Relaxed structures from a DFT study of interstitial H in amorphous InGaZnO4 (cooled at 270 K/ps)

They can include metastable forms and reference structures, such as a clean host or a free molecule. Learned potentials proposed many of the starting structures, and made any amorphous part.

A periodic cell (24 Ga, 1 H, 24 In, 96 O and 24 Zn atoms, charge -1), relaxed in HSE06:
169
Lattice="13.0541 0 0 0 13.0541 0 0 0 13.0541" pbc="T T T"
O 11.166 4.24 0.208
O 9.692 2.022 0.251
In 4.718 6.914 0.444
O 9.98 11.76 0.444
O 4.244 11.781 0.452
O 7.184 10.274 0.75
O 9.638 8.21 0.754
O 0.036 2.498 1.004
Zn 6.699 4.625 1.044
O 4.802 9.071 1.006
O 0.307 12.223 0.99
Zn 3.734 3.457 1.057
In 2.462 12.784 1.08
Ga 11.23 2.629 1.239
O 2.183 9.903 1.245
Zn 9.371 0.345 1.282
O 8.745 4.923 1.38
In 9.129 10.13 1.365
Ga 0.408 10.12 1.614
Zn 6.533 1.576 1.737
O 3.042 1.695 1.728
O 6.273 6.375 1.769
Zn 12.333 6.976 1.783
O 5.663 3.263 1.988
O 0.484 5.237 1.995
Zn 9.361 6.725 1.969
In 5.551 10.92 2.078
O 3.19 7.084 2.244
Ga 3.364 8.904 2.248
O 11.004 0.699 2.407
O 12.883 8.607 2.53
Ga 12.548 12.818 2.57
O 5.671 13.05 2.597
O 8.227 1.129 2.659
In 1.416 2.551 2.679
O 2.884 4.207 2.811
Ga 2.03 5.851 2.9
O 11.023 3.276 2.985
Zn 9.279 4.308 3.109
O 10.998 6.263 3.058
O 2.725 12.293 3.052
O 9.931 9.971 3.212
O 12.896 11.104 3.218
Ga 6.636 6.399 3.534
O 4.244 9.897 3.466
O 0.508 0.864 3.626
Zn 4.699 3.676 3.632
Zn 4.037 0.457 3.68
O 8.454 6.189 3.737
O 7.011 10.831 3.7
In 12.396 4.786 3.823
In 9.934 1.548 4.1
In 11.854 9.403 4.158
In 7.081 13.027 4.199
O 5.437 5.272 4.398
O 0.968 6.257 4.375
Zn 1.471 11.928 4.402
O 6.138 7.846 4.538
O 0.789 3.304 4.652
Ga 9.251 10.814 4.689
O 9.072 12.653 4.69
O 3.989 2.186 4.752
O 9.07 3.366 4.759
Ga 6.575 9.566 5.006
In 9.966 6.445 5.181
Zn 3.412 9.889 5.202
Zn 12.997 1.57 5.389
O 5.248 12.855 5.354
O 6.929 1.902 5.492
In 4.487 6.791 5.46
O 2.918 8.041 5.46
O 10.874 8.204 5.534
O 11.438 5.035 5.635
O 0.413 9.237 5.594
O 10.91 10.839 5.645
H 0.295 12.189 5.596
Ga 1.155 7.563 5.695
O 11.152 1.434 5.921
O 8.206 9.847 5.859
In 2.512 3.112 5.998
O 2.788 11.514 5.969
Ga 5.329 1.443 6.225
Ga 7.957 3.269 6.183
O 5.217 9.799 6.226
O 3.368 5.057 6.33
Zn 10.601 12.54 6.492
O 1.377 1.359 6.819
O 6.934 4.615 6.829
Zn 4.607 11.676 6.807
Zn 5.103 4.458 6.933
Zn 9.552 8.809 6.871
Zn 12.421 10.307 6.874
O 8.986 6.925 6.954
Zn 1.304 12.389 6.99
O 9.17 0.445 7.342
O 4.401 2.659 7.326
In 12.591 4.813 7.259
O 0.859 6.607 7.303
O 5.268 6.815 7.404
Ga 10.371 1.874 7.747
O 12.125 12.148 7.735
O 9.005 3.172 7.781
O 1.358 3.807 7.782
O 5.897 0.516 7.916
In 7.282 6.468 7.891
Zn 2.451 5.555 8.014
In 4.959 8.809 8.122
O 11.807 3.078 8.285
Zn 7.709 12.96 8.309
Ga 1.216 2.092 8.555
O 12.652 9.299 8.571
O 4.58 10.84 8.579
O 9.71 9.674 8.682
O 1.677 11.749 8.734
O 6.937 8.459 8.822
Zn 12.962 7.342 8.949
O 3.073 8.369 8.883
O 11.959 5.712 9.059
In 4.78 1.652 9.205
In 1.703 9.818 9.403
Ga 12.045 12.88 9.408
O 10.591 0.971 9.454
Ga 8.484 3.703 9.474
Ga 8.071 9.708 9.528
O 7.36 11.436 9.503
O 2.765 1.752 9.554
O 7.492 5.226 9.57
Ga 11.243 9.801 9.671
O 0.398 0.975 9.805
O 3.033 5.5 9.819
Ga 11.681 4.106 9.888
Ga 5.558 11.384 9.981
O 7.967 2.105 10.361
In 2.43 12.776 10.364
Zn 2.817 7.277 10.511
O 0.877 8.08 10.541
O 11.712 11.383 10.49
O 10.007 3.766 10.639
O 4.708 12.943 10.564
O 5.195 3.014 10.684
O 11.15 8.521 11.04
O 12.944 3.664 11.103
O 2.329 10.791 11.142
In 10.043 1.676 11.295
In 3.54 4.187 11.262
Zn 7.3 6.04 11.313
O 8.368 9.205 11.327
O 5.465 10.176 11.373
Ga 6.738 2.638 11.651
O 9.237 6.231 11.784
O 11.825 0.753 12.013
In 0.59 1.877 11.996
Ga 9.639 7.971 11.971
Ga 12.799 8.303 11.979
O 2.115 0.532 12.228
O 6.335 7.423 12.168
O 3.305 7.8 12.228
O 7.533 4.176 12.295
Ga 6.719 9.21 12.337
Zn 5.136 0.01 12.468
In 3.56 9.882 12.486
O 2.06 3.658 12.604
In 11.857 11.8 12.555
Ga 9.45 4.621 12.702
O 6.428 1.299 12.842
O 4.583 4.859 12.947
O 12.711 6.773 12.936
In 0.18 4.72 12.963
O 12.617 9.848 12.994

A periodic cell (24 Ga, 24 In, 96 O and 24 Zn atoms), relaxed in r2SCAN:
168
Lattice="13.0541 0 0 0 13.0541 0 0 0 13.0541" pbc="T T T"
O 9.679 2.031 0.222
O 11.202 4.213 0.195
O 4.285 11.767 0.395
O 9.985 11.769 0.409
In 4.707 6.891 0.467
O 7.165 10.29 0.723
O 9.64 8.203 0.75
O 0.052 2.434 1.041
Zn 3.734 3.455 1.04
Zn 6.708 4.612 1.008
O 4.795 9.057 1.043
O 0.303 12.182 0.999
In 2.472 12.747 0.997
Zn 9.364 0.342 1.242
Ga 11.236 2.603 1.228
O 2.198 9.907 1.274
In 9.114 10.137 1.342
O 8.757 4.912 1.36
Ga 0.413 10.132 1.592
Zn 6.586 1.607 1.709
O 3.076 1.675 1.749
O 6.263 6.337 1.781
Zn 12.314 6.991 1.752
O 5.669 3.262 1.975
O 0.487 5.254 1.982
Zn 9.371 6.714 1.955
In 5.521 10.946 2.073
O 3.229 7.083 2.328
Ga 3.374 8.913 2.309
O 11.015 0.714 2.376
O 12.878 8.623 2.493
O 5.696 0.038 2.563
O 8.255 1.141 2.637
Ga 12.53 12.811 2.564
In 1.422 2.52 2.688
O 2.888 4.201 2.802
Ga 2.028 5.847 2.908
O 2.861 12.254 2.928
O 11.004 3.283 2.971
Zn 9.223 4.281 3.091
O 11.009 6.315 3.058
O 9.934 9.984 3.194
O 12.921 11.12 3.276
Zn 4.013 0.616 3.459
Ga 6.639 6.392 3.542
O 4.259 9.905 3.538
Zn 4.71 3.715 3.602
O 0.552 0.733 3.727
O 8.454 6.171 3.72
O 7.016 10.848 3.671
In 12.376 4.801 3.793
In 9.925 1.563 4.076
In 11.825 9.36 4.132
Zn 1.508 11.897 4.179
In 7.073 13.031 4.188
O 5.453 5.263 4.444
O 0.979 6.252 4.392
O 6.13 7.856 4.527
O 0.771 3.286 4.616
O 3.989 2.195 4.695
Ga 9.239 10.807 4.678
O 9.082 12.656 4.681
O 9.053 3.379 4.757
Ga 6.533 9.59 4.969
In 9.945 6.421 5.189
Zn 3.375 10.024 5.266
O 5.192 12.812 5.347
Zn 12.966 1.633 5.394
In 4.438 6.836 5.407
O 6.915 1.877 5.46
O 2.908 8.139 5.532
O 10.813 8.216 5.544
O 11.428 5.007 5.623
O 0.357 9.208 5.574
O 10.921 10.852 5.629
Ga 1.16 7.573 5.702
O 2.345 11.528 5.819
O 11.143 1.442 5.905
O 8.167 9.869 5.853
In 2.505 3.112 5.979
Ga 5.274 1.445 6.134
Ga 7.95 3.237 6.187
O 5.194 9.876 6.225
O 3.34 5.077 6.276
Zn 10.578 12.551 6.431
O 1.327 1.348 6.809
Zn 5.089 4.476 6.808
O 6.919 4.552 6.883
Zn 9.478 8.794 6.87
Zn 12.358 10.216 6.86
Zn 4.964 11.748 6.933
O 8.953 6.907 6.96
Zn 1.256 12.424 7.074
In 12.607 4.826 7.242
O 9.175 0.445 7.328
O 4.384 2.648 7.269
O 0.872 6.614 7.311
O 5.235 6.815 7.365
O 12.293 12.206 7.559
Ga 10.401 1.871 7.738
O 9.045 3.175 7.761
O 1.385 3.819 7.754
O 5.899 0.458 7.871
In 7.241 6.446 7.899
Zn 2.485 5.574 7.997
In 4.928 8.8 8.11
O 11.865 3.052 8.282
Zn 7.743 12.973 8.346
Ga 1.193 2.127 8.557
O 12.639 9.287 8.561
O 4.556 10.853 8.586
O 9.689 9.691 8.656
O 6.918 8.462 8.799
O 1.689 11.736 8.776
Zn 12.968 7.329 8.95
O 3.066 8.347 8.912
O 11.938 5.717 9.044
In 4.787 1.651 9.154
Ga 12.12 12.844 9.307
O 10.645 0.914 9.406
In 1.693 9.804 9.444
Ga 8.493 3.698 9.451
Ga 8.055 9.7 9.523
O 7.348 11.437 9.505
O 2.769 1.815 9.559
O 7.496 5.214 9.584
Ga 11.218 9.771 9.659
O 0.424 0.957 9.797
O 3.028 5.484 9.807
Ga 11.691 4.108 9.878
Ga 5.55 11.367 10.008
O 7.986 2.061 10.302
O 11.746 11.377 10.41
In 2.461 12.786 10.368
Zn 2.822 7.242 10.533
O 0.877 8.058 10.538
O 10.021 3.736 10.623
O 4.72 12.951 10.558
O 5.229 2.995 10.65
O 11.138 8.512 11.03
O 12.988 3.683 11.068
In 3.541 4.132 11.23
O 2.307 10.799 11.194
In 10.054 1.633 11.256
Zn 7.302 6.021 11.326
O 8.366 9.187 11.317
O 5.447 10.108 11.344
Ga 6.769 2.614 11.613
O 9.25 6.2 11.777
O 11.836 0.762 12.036
In 0.594 1.892 11.989
Ga 9.634 7.944 11.969
Ga 12.79 8.301 11.964
O 2.144 0.571 12.215
O 6.334 7.396 12.186
O 7.552 4.149 12.275
O 3.262 7.759 12.264
Ga 6.722 9.186 12.334
Zn 5.193 0.012 12.465
In 3.56 9.846 12.498
In 11.865 11.792 12.503
O 2.069 3.632 12.626
Ga 9.474 4.577 12.684
O 6.491 1.284 12.825
In 0.202 4.738 12.946
O 4.595 4.831 12.928
O 12.678 6.773 12.918
O 12.623 9.851 12.965

A periodic cell (24 Ga, 1 H, 24 In, 96 O and 24 Zn atoms, charge +1), relaxed in r2SCAN:
169
Lattice="13.0541 0 0 0 13.0541 0 0 0 13.0541" pbc="T T T"
O 11.238 4.172 0.206
O 9.761 1.928 0.341
O 9.964 11.748 0.434
In 4.69 6.917 0.489
O 4.169 11.842 0.518
O 7.171 10.252 0.748
O 9.666 8.198 0.75
Zn 3.895 3.506 0.99
O 0.177 12.082 0.992
In 2.278 12.641 1.002
O 0.095 2.361 1.062
Zn 6.785 4.615 1.051
O 2.115 10.035 1.135
O 4.707 9.145 1.234
Ga 11.297 2.582 1.262
Zn 9.543 0.271 1.421
O 8.807 4.917 1.389
In 9.131 10.111 1.364
Ga 0.322 10.045 1.507
O 3.306 1.662 1.583
Zn 6.736 1.592 1.706
Zn 12.287 6.877 1.737
O 6.241 6.329 1.763
O 5.772 3.249 2.023
O 0.496 5.192 1.993
Zn 9.394 6.729 1.965
In 5.545 10.961 2.036
O 3.119 7.173 2.308
Ga 3.161 9.012 2.306
In 1.6 2.488 2.545
O 12.931 8.486 2.45
O 5.711 0.036 2.594
O 11.206 0.599 2.609
O 8.314 1.055 2.72
O 2.96 4.221 2.753
Ga 12.761 12.705 2.803
O 1.591 0.214 2.925
Ga 2.027 5.839 2.899
O 11.003 3.225 2.994
Zn 9.259 4.289 3.123
O 11.021 6.223 3.09
Zn 4.209 1.01 3.215
O 10.017 9.992 3.202
O 0.099 10.902 3.234
Ga 6.656 6.48 3.511
O 3.463 10.387 3.494
Zn 4.786 3.795 3.626
O 8.466 6.283 3.709
O 6.855 10.831 3.695
In 12.416 4.671 3.803
In 11.938 9.288 4.104
Zn 1.835 11.617 4.144
In 9.97 1.533 4.169
In 7.069 12.985 4.276
O 0.993 6.103 4.436
O 6.006 7.958 4.397
O 0.788 2.983 4.486
O 5.57 5.298 4.455
O 4.022 2.259 4.658
Ga 9.39 10.798 4.72
O 9.056 3.39 4.779
O 9.074 12.614 4.793
O 12.995 12.862 4.831
Ga 6.582 9.584 5.041
H 12.302 12.244 5.144
In 10.008 6.439 5.158
Zn 3.306 9.805 5.374
O 5.239 12.813 5.442
O 6.954 1.863 5.54
In 4.519 6.769 5.48
O 2.907 7.968 5.488
Zn 12.928 1.605 5.631
O 11.455 4.981 5.619
O 10.852 8.259 5.561
O 0.441 9.158 5.589
O 11.076 10.95 5.602
Ga 1.153 7.467 5.711
O 8.246 9.844 5.819
O 2.583 11.542 5.934
In 2.513 3.058 5.963
O 11.069 1.512 6.053
Ga 7.983 3.244 6.236
O 5.155 9.794 6.208
Ga 5.369 1.378 6.304
O 3.396 5.032 6.3
Zn 10.512 12.524 6.62
Zn 4.55 11.668 6.816
O 1.371 1.376 6.949
Zn 5.087 4.383 6.914
O 8.963 6.878 6.921
Zn 9.482 8.746 6.917
Zn 12.385 10.158 6.866
O 6.908 4.508 6.974
Zn 1.248 12.441 7.037
O 4.301 2.58 7.275
In 12.566 4.845 7.282
O 0.852 6.609 7.347
O 5.302 6.835 7.412
O 9.142 0.449 7.465
O 12.283 12.189 7.633
O 1.361 3.872 7.666
Ga 10.395 1.885 7.828
O 9.086 3.221 7.831
In 7.288 6.418 7.945
O 5.895 0.589 8.038
Zn 2.482 5.555 8
In 4.988 8.812 8.165
O 11.96 3.033 8.371
Zn 7.686 0.001 8.477
Ga 1.141 2.263 8.642
O 12.654 9.272 8.569
O 9.704 9.744 8.636
O 4.594 10.866 8.578
O 1.77 11.693 8.714
O 6.989 8.486 8.801
O 3.116 8.351 8.936
Zn 12.959 7.308 8.988
O 11.882 5.725 9.072
In 4.644 1.699 9.232
In 1.7 9.769 9.428
Ga 12.136 12.856 9.366
O 10.698 0.957 9.475
Ga 8.5 3.698 9.526
Ga 8.076 9.765 9.529
O 7.521 5.226 9.648
O 7.334 11.478 9.594
Ga 11.23 9.777 9.656
O 0.534 0.893 9.813
O 2.694 2.262 9.771
O 2.998 5.507 9.815
Ga 11.693 4.122 9.932
Ga 5.518 11.441 10.022
O 8.03 2.051 10.385
O 11.748 11.366 10.434
In 2.367 12.71 10.39
O 0.896 8.026 10.545
Zn 2.863 7.242 10.566
O 4.572 12.973 10.589
O 5.257 3.03 10.665
O 10.038 3.74 10.701
O 11.132 8.447 10.958
O 13.039 3.683 11.053
In 3.44 4.042 11.161
O 2.241 10.762 11.206
In 10.064 1.625 11.339
O 8.4 9.221 11.317
Zn 7.274 6.023 11.394
O 5.438 10.199 11.405
Ga 6.758 2.617 11.646
O 9.234 6.211 11.815
Ga 12.765 8.247 11.935
O 11.882 0.753 12.001
In 0.635 1.89 11.985
Ga 9.648 7.951 11.962
O 2.183 0.551 12.233
O 6.32 7.452 12.203
O 7.585 4.134 12.32
O 3.301 7.829 12.286
Ga 6.759 9.228 12.296
Zn 4.898 0.209 12.534
In 3.57 9.894 12.508
In 11.818 11.781 12.518
O 2.059 3.602 12.681
Ga 9.515 4.598 12.699
O 4.562 4.879 12.847
O 6.369 1.316 12.861
In 0.238 4.722 12.939
O 12.658 6.721 12.897
O 12.486 9.767 12.938

A periodic cell (24 Ga, 1 H, 24 In, 96 O and 24 Zn atoms, charge +1), relaxed in HSE06:
169
Lattice="13.0541 0 0 0 13.0541 0 0 0 13.0541" pbc="T T T"
O 11.219 4.185 0.225
O 9.845 1.906 0.382
In 4.68 6.945 0.484
O 9.996 11.738 0.496
O 4.18 11.873 0.516
O 7.214 10.242 0.733
O 9.701 8.201 0.755
Zn 3.811 3.514 0.89
Zn 6.727 4.625 1.036
O 0.146 12.095 0.976
In 2.25 12.578 1.014
O 0.15 2.402 1.093
O 2.111 10.133 1.088
O 4.691 9.202 1.243
Ga 11.352 2.612 1.31
O 8.778 4.954 1.409
In 9.156 10.095 1.377
Zn 9.577 0.278 1.468
O 3.284 1.62 1.487
Ga 0.315 10.068 1.454
Zn 12.252 6.88 1.639
Zn 6.737 1.606 1.694
O 6.191 6.326 1.795
O 0.414 5.254 1.932
In 5.601 11.002 1.928
O 5.726 3.245 1.997
Zn 9.39 6.746 2.01
O 3.056 7.222 2.192
O 12.996 8.46 2.332
Ga 3.114 9.054 2.26
O 5.735 0.04 2.616
O 11.224 0.651 2.649
O 2.899 4.29 2.554
O 8.309 1.072 2.725
In 1.688 2.433 2.663
Ga 1.979 5.879 2.769
Ga 12.734 12.688 2.803
O 1.558 0.166 2.917
O 10.993 3.287 2.999
Zn 4.242 1.038 3.117
Zn 9.227 4.279 3.128
O 11.045 6.382 3.136
O 9.998 9.944 3.236
O 13.027 10.865 3.181
Zn 4.643 3.869 3.513
Ga 6.642 6.444 3.537
O 3.253 10.325 3.545
O 8.46 6.266 3.749
O 6.756 10.811 3.658
In 12.409 4.687 3.788
In 11.91 9.149 3.943
In 9.952 1.515 4.206
Zn 1.746 11.579 4.174
O 3.592 2.35 4.307
In 7.079 12.936 4.268
O 1.031 6.003 4.366
O 0.709 2.977 4.487
O 5.539 5.246 4.462
O 6.022 7.898 4.463
O 9.066 12.582 4.748
O 9.084 3.388 4.786
Ga 9.448 10.784 4.783
O 12.987 12.783 4.85
Ga 6.513 9.585 5.012
In 10.001 6.489 5.188
H 12.301 12.159 5.169
O 0.391 8.952 5.416
Zn 3.192 9.688 5.377
O 2.918 7.836 5.512
Zn 12.922 1.548 5.633
O 7.049 1.844 5.593
O 11.482 5.085 5.613
In 4.568 6.714 5.579
Ga 1.177 7.322 5.649
O 10.788 8.355 5.604
O 5.379 12.777 5.597
O 11.077 10.957 5.707
O 8.183 9.862 5.778
O 11.061 1.549 6.039
In 2.509 2.963 5.97
O 2.498 11.457 5.975
O 5.072 9.753 6.171
Ga 8.053 3.256 6.259
O 3.464 4.922 6.337
Ga 5.727 1.172 6.618
Zn 5.156 4.156 6.735
Zn 12.105 9.579 6.683
Zn 4.386 11.591 6.748
Zn 10.58 12.47 6.786
O 8.928 6.87 6.934
O 1.386 1.354 6.953
O 6.933 4.503 6.954
Zn 9.248 8.759 6.979
Zn 1.133 12.389 7.081
O 4.384 2.376 7.151
In 12.564 4.805 7.269
O 0.857 6.556 7.32
O 9.189 0.438 7.533
O 5.332 6.904 7.476
O 1.351 3.845 7.619
Ga 10.433 1.873 7.829
O 12.294 12.458 7.754
O 9.12 3.22 7.859
Zn 2.5 5.482 7.979
In 7.264 6.386 7.967
In 5.054 8.89 8.175
O 6.149 0.745 8.358
O 11.987 3.013 8.383
O 12.621 9.244 8.501
O 4.768 10.949 8.548
Ga 1.158 2.255 8.628
O 9.7 9.805 8.634
O 1.861 11.681 8.704
O 7.065 8.568 8.766
Zn 7.948 0.199 8.897
O 3.178 8.463 8.939
Zn 12.979 7.277 8.968
O 11.901 5.696 9.053
In 4.612 1.742 9.264
In 1.68 9.78 9.398
Ga 8.528 3.691 9.549
Ga 12.137 12.973 9.5
O 10.662 1.027 9.558
Ga 8.102 9.841 9.576
Ga 11.245 9.812 9.618
O 2.722 2.416 9.711
O 7.535 5.212 9.657
O 2.983 5.573 9.796
O 7.428 11.562 9.781
O 0.623 0.928 9.871
Ga 11.705 4.112 9.933
Ga 5.582 11.538 10.044
O 8.064 2.032 10.415
O 11.757 11.38 10.433
In 2.365 12.655 10.409
Zn 2.909 7.317 10.523
O 0.896 8.058 10.493
O 4.522 13.01 10.585
O 5.268 3.069 10.672
O 10.049 3.768 10.71
O 11.128 8.473 10.922
O 12.991 3.641 11.099
In 3.467 4.123 11.114
O 2.212 10.734 11.206
O 8.417 9.219 11.332
In 10.148 1.706 11.416
Zn 7.279 6.022 11.405
O 5.46 10.23 11.388
Ga 6.757 2.613 11.649
O 9.23 6.232 11.83
O 11.96 0.721 11.94
Ga 12.764 8.256 11.884
In 0.709 1.892 12.031
Ga 9.672 7.963 11.96
O 2.262 0.532 12.24
O 6.331 7.465 12.221
O 7.604 4.12 12.332
O 3.344 7.882 12.256
Ga 6.769 9.24 12.274
In 3.6 9.935 12.478
In 11.799 11.774 12.509
Zn 4.676 0.395 12.56
O 2.078 3.629 12.601
Ga 9.508 4.641 12.738
O 4.571 4.924 12.812
O 12.634 6.707 12.796
O 6.297 1.339 12.856
In 0.226 4.709 12.925
O 12.488 9.771 12.893

A periodic cell (24 Ga, 1 H, 24 In, 96 O and 24 Zn atoms, charge +1), relaxed in r2SCAN:
169
Lattice="13.0541 0 0 0 13.0541 0 0 0 13.0541" pbc="T T T"
O 11.352 4.098 0.066
O 9.79 1.982 0.332
O 4.359 11.798 0.289
In 4.733 6.82 0.472
O 10.02 11.785 0.479
O 7.217 10.284 0.646
O 9.684 8.185 0.771
O 0.339 12.2 1.018
Zn 3.865 3.392 1.062
Zn 6.837 4.572 1.067
In 2.56 12.655 1.05
O 2.215 10.045 1.192
O 0.097 2.301 1.286
Ga 11.307 2.613 1.324
O 4.766 9.197 1.256
In 9.145 10.115 1.346
Zn 9.419 0.325 1.376
O 8.911 4.872 1.371
O 3.134 1.616 1.639
Ga 0.439 10.169 1.564
O 6.329 6.3 1.734
Zn 6.602 1.669 1.762
Zn 12.3 7.03 1.767
In 5.61 11.057 1.911
O 0.41 5.327 2.004
Zn 9.4 6.687 1.981
O 3.122 7.029 2
O 5.732 3.344 2.126
Ga 3.196 8.864 2.224
O 11.065 0.671 2.532
O 13.036 8.607 2.469
O 5.741 0.094 2.562
O 2.887 4.24 2.645
Ga 12.611 12.815 2.606
O 8.278 1.18 2.686
Ga 2.033 5.852 2.824
In 1.677 2.458 2.887
O 3.185 12.079 2.946
O 10.979 3.326 3.011
Zn 9.168 4.222 3.164
O 11.039 6.451 3.153
O 10.004 9.954 3.201
O 13.05 11.086 3.286
Ga 6.638 6.41 3.512
Zn 4.127 0.614 3.565
O 6.889 10.917 3.609
O 0.747 0.622 3.734
Zn 4.588 3.854 3.664
O 8.447 6.093 3.741
In 12.407 4.772 3.819
O 3.364 9.063 3.982
In 11.926 9.308 4.057
Zn 1.706 11.873 4.097
In 9.932 1.531 4.165
O 6.318 8.068 4.184
In 7.083 13.027 4.205
O 3.57 2.283 4.412
O 5.194 5.588 4.396
O 1.085 6.176 4.384
O 0.709 3.261 4.651
Ga 9.466 10.85 4.714
O 9.091 12.634 4.677
O 9.017 3.312 4.83
Ga 6.689 9.683 4.959
In 9.999 6.505 5.157
In 4.487 7.64 5.159
Zn 12.951 1.591 5.296
O 5.15 12.777 5.412
O 6.866 1.785 5.512
Zn 2.297 9.648 5.471
O 11.438 5.078 5.623
O 0.44 8.941 5.552
O 11.157 10.899 5.565
O 10.875 8.328 5.662
H 2.106 0.56 5.837
O 8.289 9.96 5.823
O 11.189 1.392 5.935
Ga 1.226 7.229 5.863
O 2.333 11.508 5.896
In 2.526 2.983 6.148
O 5.205 9.631 6.055
Ga 7.853 3.195 6.218
O 1.489 1.026 6.426
O 3.2 4.918 6.411
Zn 5.054 5.008 6.386
O 2.836 7.963 6.368
Ga 5.496 1.143 6.535
Zn 4.34 11.379 6.504
Zn 10.756 12.494 6.55
O 6.796 4.525 6.815
Zn 12.097 9.641 6.789
O 8.94 6.89 6.896
Zn 9.343 8.761 6.944
O 5.382 6.909 7.089
O 4.156 2.156 7.272
In 12.483 4.705 7.299
Zn 1.052 12.249 7.256
O 9.259 0.321 7.354
O 0.739 6.407 7.444
Ga 10.321 1.816 7.766
O 8.889 3.056 7.816
O 1.217 3.588 7.819
O 12.258 12.164 7.758
In 7.259 6.366 7.884
Zn 2.434 5.411 8.083
In 4.978 8.749 8.086
O 6.153 0.651 8.21
O 11.63 3.058 8.307
O 4.731 10.834 8.35
Zn 7.894 12.96 8.521
O 12.637 9.178 8.568
O 9.715 9.715 8.65
O 2.007 11.543 8.706
O 6.999 8.416 8.765
O 11.843 5.647 9.145
Zn 12.914 7.209 9.085
O 3.288 8.374 9.196
In 4.663 1.692 9.255
Ga 1.078 2.541 9.325
Ga 12.101 12.904 9.448
O 10.616 0.927 9.503
Ga 8.447 3.619 9.518
In 1.731 9.676 9.476
Ga 8.075 9.687 9.528
O 0.654 0.756 9.639
O 7.54 5.195 9.601
O 7.394 11.419 9.592
Ga 11.248 9.797 9.655
Ga 11.594 4.041 9.932
O 2.817 5.437 9.916
Ga 5.54 11.393 9.856
O 2.781 2.323 10.025
O 8.049 2.005 10.445
In 2.344 12.628 10.431
O 11.777 11.361 10.47
O 4.564 12.903 10.475
O 5.329 3.061 10.632
O 0.889 7.989 10.583
O 0.044 3.332 10.735
O 9.981 3.718 10.748
Zn 2.878 7.171 10.653
O 11.16 8.517 11.014
In 3.49 4.011 11.222
O 8.415 9.153 11.303
O 5.468 10.134 11.259
O 2.169 10.698 11.276
In 10.073 1.603 11.371
Zn 7.338 6.02 11.351
Ga 6.78 2.643 11.661
O 9.291 6.195 11.801
O 11.964 0.741 11.952
Ga 9.684 7.934 11.983
Ga 12.79 8.339 11.973
O 6.337 7.41 12.184
Ga 6.758 9.201 12.241
Zn 5.101 0.14 12.341
O 2.188 0.496 12.255
In 0.68 1.879 12.334
O 7.597 4.161 12.328
O 3.355 7.816 12.328
In 3.643 9.878 12.465
In 11.88 11.8 12.543
O 1.911 3.681 12.653
Ga 9.561 4.564 12.664
O 6.376 1.366 12.886
O 4.546 4.755 12.895
O 12.597 6.802 12.913
In 0.256 4.852 12.996
O 12.56 9.847 13.014
